Relaxed point defects in LaAl3O6 (C2/c)

Each is one defect in a periodic cell, named by the atoms that it adds and removes. Nearby atoms may have rearranged, and its site needn't be the most stable one. Unless it was free, the lattice is the bulk crystal's, which may come from another functional.

One interstitial O atom (Al24La8O49, charge -2), loosely relaxed in r2SCAN:
81
Lattice="-10.7852 0 0.0191 -3.0136 8.8872 5.4528 3.0136 8.8872 -5.4528" pbc="T T T"
O -7.172 8.1 -4.529
Al -0.725 8.315 -4.449
Al -8.521 7.089 -4.058
La -8.529 10.492 -3.995
O 0.878 8.098 -3.728
Al -5.64 8.35 -3.693
O -1.796 8.34 -3.027
O 0.49 11.451 -2.856
O -5.025 6.961 -2.846
O -8.203 6.405 -2.515
O -2.761 10.891 -2.521
O -6.079 9.509 -2.443
O -0.502 5.114 -2.301
O -3.246 5.226 -1.787
Al -7.55 13.843 -1.804
Al -7.622 4.955 -1.734
Al -2.146 9.467 -1.728
O -8.704 9.741 -1.736
O -3.1 14.065 -1.689
La -4.742 2.756 -1.365
Al -4.665 6.152 -1.38
La -9.993 7.402 -1.293
Al -4.501 15.085 -1.342
Al -10.054 10.871 -1.159
La -4.427 11.843 -1.15
O -5.918 14.062 -1.136
O -6.026 5.124 -0.968
Al -1.689 5.06 -0.966
Al -7.122 9.52 -0.969
O -0.589 9.662 -0.926
Al -1.433 13.555 -0.873
O -0.044 12.401 -0.405
O -8.72 5.011 -0.315
O -3.305 9.543 -0.331
O -8.492 13.808 -0.293
O -6.366 10.885 -0.178
O -1.053 6.45 -0.12
O -6.514 1.902 -0.036
O -0.983 15.046 -0.042
O -4.346 6.998 0.089
O -9.7 2.446 0.184
O -4.416 15.802 0.214
O -2.069 3.872 0.3
O -7.442 8.344 0.327
O -2.465 12.619 0.353
O -7.49 17.126 0.378
O -9.284 10.846 0.532
Al -3.69 8.37 0.94
Al -9.272 12.621 0.868
O -4.755 3.68 0.974
Al -9.084 3.871 0.989
O -10.082 8.089 1.086
O -4.972 12.694 1.189
La -6.393 14.863 1.228
La -0.793 10.629 1.337
Al -6.158 2.729 1.426
Al -11.517 7.187 1.418
Al -6.323 11.599 1.381
La -6.007 6.038 1.459
Al -3.159 3.933 1.723
O -2.125 8.197 1.721
O -7.527 3.738 1.831
Al -8.511 8.476 1.788
O -7.684 12.59 1.841
Al -3.346 12.81 1.882
O -10.288 3.836 2.32
O -4.752 8.225 2.414
O -10.352 12.669 2.402
O -7.72 7.123 2.664
O -2.654 11.413 2.67
O -6.014 10.66 2.789
O -3.585 5.198 2.908
O -11.32 6.352 2.911
O -8.949 9.492 3.207
Al -5.265 9.379 3.696
O -11.684 9.604 3.717
La -2.447 7.234 3.992
Al -2.287 10.576 4.12
Al -10.137 9.399 4.54
O -3.699 9.602 4.484
O -6.37 9.439 5.119

One interstitial O atom (Al24La8O49), loosely relaxed in r2SCAN:
81
Lattice="-10.7852 0 0.0191 -3.0136 8.8872 5.4528 3.0136 8.8872 -5.4528" pbc="T T T"
O -4.466 8.324 -5.067
Al -0.702 8.338 -4.466
O -7.16 8.251 -4.378
La 2.248 10.553 -4.11
Al -8.514 7.195 -4.03
O 0.85 8.139 -3.646
Al -5.563 8.438 -3.634
O -1.864 8.235 -3.083
O -4.917 7.064 -2.775
O 0.515 11.483 -2.77
O -8.194 6.346 -2.576
O -2.803 10.789 -2.574
O -0.479 5.078 -2.305
O -5.891 9.59 -2.319
Al -7.502 13.832 -1.928
O -3.213 5.204 -1.755
Al -2.185 9.375 -1.766
Al -7.565 4.947 -1.748
O -8.586 9.647 -1.734
O -3.25 14.063 -1.72
Al -4.653 15.038 -1.361
La -4.594 2.811 -1.309
Al -4.609 6.175 -1.345
La -9.982 7.219 -1.292
Al -9.994 10.588 -1.305
La -4.552 11.68 -1.287
O -5.981 5.151 -0.984
O -0.597 9.56 -1.025
O -6.042 14.026 -0.998
Al -1.661 4.98 -0.937
Al -7.035 9.445 -0.918
Al -1.678 13.904 -0.937
O -8.759 13.402 -0.681
O -3.277 0.624 -0.293
O -8.661 5.066 -0.323
O -3.264 9.516 -0.3
O -6.425 1.947 -0.095
O -1.017 6.344 -0.06
O -1.06 15.303 -0.098
O -6.359 10.797 -0.046
O -9.699 2.49 0.112
O -4.393 15.876 0.11
O -4.336 6.967 0.152
O -9.754 11.28 0.259
O -2.096 3.821 0.355
O -7.46 8.275 0.366
O -2.069 12.737 0.362
O -8.824 14.514 0.388
Al -9.045 3.878 0.923
O -4.752 3.732 1.039
O -10.153 8.181 1.042
Al -3.718 8.358 0.991
O -4.758 12.679 1.036
Al -9.146 12.726 1.068
La -0.851 10.483 1.314
La -6.228 15.021 1.344
Al -6.132 2.724 1.407
La -6.149 6.068 1.388
Al -11.531 7.181 1.43
Al -6.117 11.645 1.426
O -7.525 3.702 1.796
Al -3.179 3.949 1.815
O -2.153 8.153 1.78
Al -8.568 8.375 1.802
O -7.548 12.573 1.789
Al -3.175 12.845 1.805
O -10.243 3.825 2.244
O -4.865 8.269 2.385
O -10.274 12.619 2.46
O -7.971 6.934 2.593
O -2.598 11.402 2.596
O -11.229 6.403 2.939
O -5.8 10.837 2.909
O -3.576 5.124 3.095
O -8.889 9.488 3.152
Al -5.207 9.409 3.71
O -11.632 9.612 3.694
Al -13.029 10.594 4.083
La -13.049 7.319 4.172
Al -10.069 9.441 4.514
O -3.614 9.576 4.458

One interstitial O atom (Al24La8O49, charge +2), loosely relaxed in r2SCAN:
81
Lattice="-10.7852 0 0.0191 -3.0136 8.8872 5.4528 3.0136 8.8872 -5.4528" pbc="T T T"
Al -0.701 8.373 -4.521
O -7.113 8.264 -4.445
Al -8.514 7.298 -4.071
La 2.258 10.578 -4.094
O 0.859 8.249 -3.714
Al -5.551 8.375 -3.641
O -1.834 8.25 -3.092
O -7.168 12.656 -3.033
O -4.954 6.944 -2.847
O 0.491 11.5 -2.801
O -2.916 10.79 -2.6
O -8.163 6.592 -2.514
O -0.586 5.031 -2.36
O -5.936 9.499 -2.309
O -3.271 5.117 -1.772
Al -2.24 9.406 -1.783
O -8.662 9.623 -1.706
Al -7.562 13.824 -1.75
O -3.21 13.957 -1.658
Al -7.672 5.185 -1.64
La -4.837 11.629 -1.469
Al -4.664 6.097 -1.384
La 0.635 7.318 -1.419
Al 0.742 10.62 -1.358
Al -4.608 14.981 -1.324
La -4.44 2.742 -1.237
Al -1.588 14.072 -1.063
Al -1.716 4.933 -0.965
O -6.056 5.07 -1.043
O -0.633 9.577 -1.04
Al -7.107 9.373 -0.916
O -6.008 14.004 -0.94
O -8.704 13.922 -0.359
O -8.797 5.192 -0.296
O -3.264 9.489 -0.299
O -1.076 15.467 -0.188
O -6.361 1.907 -0.11
O -1.095 6.316 -0.136
O -6.553 10.818 -0.1
O -9.765 2.616 0.089
O -4.361 6.93 0.087
O -4.309 15.83 0.137
O -9.859 11.387 0.199
O -2.112 3.766 0.318
O -7.453 8.211 0.383
O -7.438 17.139 0.379
O -1.772 12.903 0.514
O -4.694 12.517 0.919
Al -9.047 12.75 0.866
O -4.758 3.768 1.048
Al -9.117 3.971 0.961
O -10.166 8.087 0.987
Al -3.703 8.3 0.951
Al -6.145 2.755 1.373
La -6.135 6.104 1.379
Al -11.534 7.046 1.378
La -0.759 10.183 1.358
Al -6.154 11.601 1.374
La -6.135 15.029 1.367
O -0.895 13.645 1.498
O -7.53 3.772 1.698
Al -3.17 3.968 1.781
O -2.118 8.085 1.752
Al -8.581 8.295 1.792
O -7.617 12.516 1.826
Al -3.257 12.738 1.872
O -10.531 12.925 2.213
O -4.834 8.218 2.357
O -2.449 11.372 2.537
O -7.922 6.924 2.655
O -5.744 10.815 2.843
O -11.187 6.323 2.875
O -3.489 5.19 3.033
O -9.015 9.482 3.045
Al -5.179 9.374 3.66
O -11.65 9.585 3.778
Al -13.031 10.621 4.099
La -12.916 7.324 4.162
Al -10.044 9.408 4.524
O -3.623 9.62 4.451
O -6.345 9.501 5.057

One interstitial O atom (Al24La8O49, charge -1, atomic moments summing to 0.9 μB), loosely relaxed in r2SCAN:
81
Lattice="-10.7852 0 0.0191 -3.0136 8.8872 5.4528 3.0136 8.8872 -5.4528" pbc="T T T"
O -7.149 8.255 -4.396
Al -0.705 8.352 -4.45
La 2.245 10.619 -4.116
Al -8.53 7.239 -4.028
Al -5.541 8.387 -3.657
O 0.85 8.181 -3.626
O -1.892 8.261 -3.106
O -4.959 6.912 -2.921
O 0.552 11.605 -2.755
O -8.21 6.384 -2.579
O -2.763 10.847 -2.646
O -0.693 5.075 -2.451
O -5.779 9.486 -2.262
Al -2.093 9.455 -1.831
O -8.515 9.713 -1.813
Al -7.657 13.834 -1.761
Al -7.578 5.009 -1.725
O -3.313 5.234 -1.653
O -3.298 14.068 -1.682
La -4.705 2.923 -1.431
Al -4.689 6.271 -1.351
La -4.591 11.702 -1.385
Al -4.692 15.087 -1.362
Al -9.9 10.667 -1.337
La -9.845 7.385 -1.186
O -0.473 9.585 -1.132
Al -1.695 5.05 -0.964
O -6.101 14.148 -0.982
O -6.052 5.279 -0.879
Al -6.968 9.519 -0.857
Al -1.711 13.927 -0.92
O -8.754 5.09 -0.354
O -6.746 11.251 -0.418
O -3.018 9.669 -0.313
O -8.782 13.891 -0.345
O -3.308 0.669 -0.236
O -1.032 6.471 -0.196
O -6.487 2.016 -0.138
O -1.059 15.317 -0.089
O -9.696 2.538 0.13
O -4.447 7.203 0.065
O -4.341 15.862 0.13
O -9.77 11.356 0.23
O -7.747 8.351 0.29
O -7.486 17.221 0.348
O -2.021 3.94 0.397
O -2.051 12.753 0.37
O -5.487 9.755 0.627
Al -3.923 8.651 0.908
O -4.754 12.531 0.924
O -4.727 3.783 0.98
Al -9.084 3.95 0.965
Al -9.066 12.76 1.002
O -10.303 8.224 1.16
La -0.923 10.446 1.211
Al -6.121 2.788 1.346
Al -6.101 11.413 1.296
Al -0.927 7.195 1.357
La -6.097 14.868 1.417
La -6.021 6.117 1.472
O -7.466 12.539 1.733
O -7.51 3.775 1.757
Al -3.172 4.018 1.789
O -2.329 8.191 1.75
Al -8.67 8.386 1.831
Al -3.224 12.811 1.756
O -10.221 3.854 2.35
O -4.942 8.277 2.49
O -10.091 12.741 2.487
O -7.938 6.979 2.573
O -2.572 11.436 2.6
O -11.425 6.285 2.817
O -3.683 5.193 3.048
O -5.838 10.924 2.977
O -8.897 9.516 3.166
O -11.654 9.625 3.667
Al -5.259 9.487 3.778
La -2.277 7.319 4.119
Al -13.021 10.627 4.094
Al -10.097 9.475 4.507
O -3.637 9.646 4.471

One interstitial O atom (Al24La8O49, charge +1, atomic moments summing to 0.9 μB), loosely relaxed in r2SCAN:
81
Lattice="-10.7852 0 0.0191 -3.0136 8.8872 5.4528 3.0136 8.8872 -5.4528" pbc="T T T"
O -4.439 8.225 -5.028
O -7.164 8.194 -4.434
Al -0.697 8.319 -4.423
La 2.205 10.514 -4.112
Al -8.52 7.155 -4.035
O 0.876 8.125 -3.629
Al -5.604 8.377 -3.632
O -7.229 12.655 -3.054
O -1.848 8.236 -3.039
O -0.02 5.216 -2.757
O -5.012 6.967 -2.8
O 0.402 11.367 -2.798
O -8.155 6.349 -2.56
O -2.812 10.779 -2.568
O -5.94 9.534 -2.327
O -0.765 4.365 -1.993
Al -7.561 4.938 -1.724
O -3.214 5.239 -1.728
Al -2.172 9.385 -1.715
O -8.62 9.629 -1.719
Al -7.594 13.812 -1.749
O -3.23 13.991 -1.687
La -4.657 11.617 -1.369
La -4.68 2.794 -1.348
Al -4.654 6.171 -1.332
Al -10.024 10.601 -1.306
Al -4.607 14.99 -1.307
La -9.774 7.371 -1.185
Al -1.638 13.808 -0.955
O -6.02 14.014 -0.974
O -5.998 5.129 -0.929
Al -7.059 9.432 -0.91
O -0.584 9.555 -0.913
Al -1.875 5.06 -0.653
O -3.303 0.587 -0.284
O -8.722 5.037 -0.336
O -3.346 9.478 -0.341
O -8.692 13.976 -0.297
O -0.922 6.382 -0.152
O -6.439 1.882 -0.075
O -1.038 15.174 -0.051
O -6.414 10.773 -0.026
O -9.787 2.522 0.108
O -4.301 6.921 0.171
O -9.631 11.393 0.163
O -1.897 12.504 0.202
O -4.352 15.817 0.177
O -7.538 8.227 0.329
O -2.126 3.842 0.512
O -4.79 3.718 1.034
Al -9.119 3.881 0.975
Al -3.711 8.356 0.986
O -4.655 12.564 0.989
Al -9.051 12.808 0.999
O -10.125 8.154 1.126
La -6.269 15.034 1.31
Al -6.152 2.694 1.407
La -6.084 6.029 1.437
Al -11.529 7.15 1.409
Al -6.087 11.639 1.418
La -11.33 10.424 1.48
Al -3.013 12.558 1.533
O -7.551 3.68 1.767
O -2.141 8.121 1.762
O -7.467 12.662 1.774
Al -3.256 3.877 1.874
Al -8.527 8.342 1.855
O -4.874 8.261 2.375
O -10.156 12.661 2.439
O -2.409 11.309 2.549
O -7.866 6.971 2.68
O -11.264 6.304 2.87
O -5.856 10.822 2.913
O -3.565 5.104 3.091
O -8.954 9.521 3.125
Al -5.24 9.391 3.711
O -11.641 9.513 3.795
La -13.049 7.208 4.128
Al -13.028 10.533 4.102
O -3.651 9.576 4.45
Al -10.069 9.366 4.566
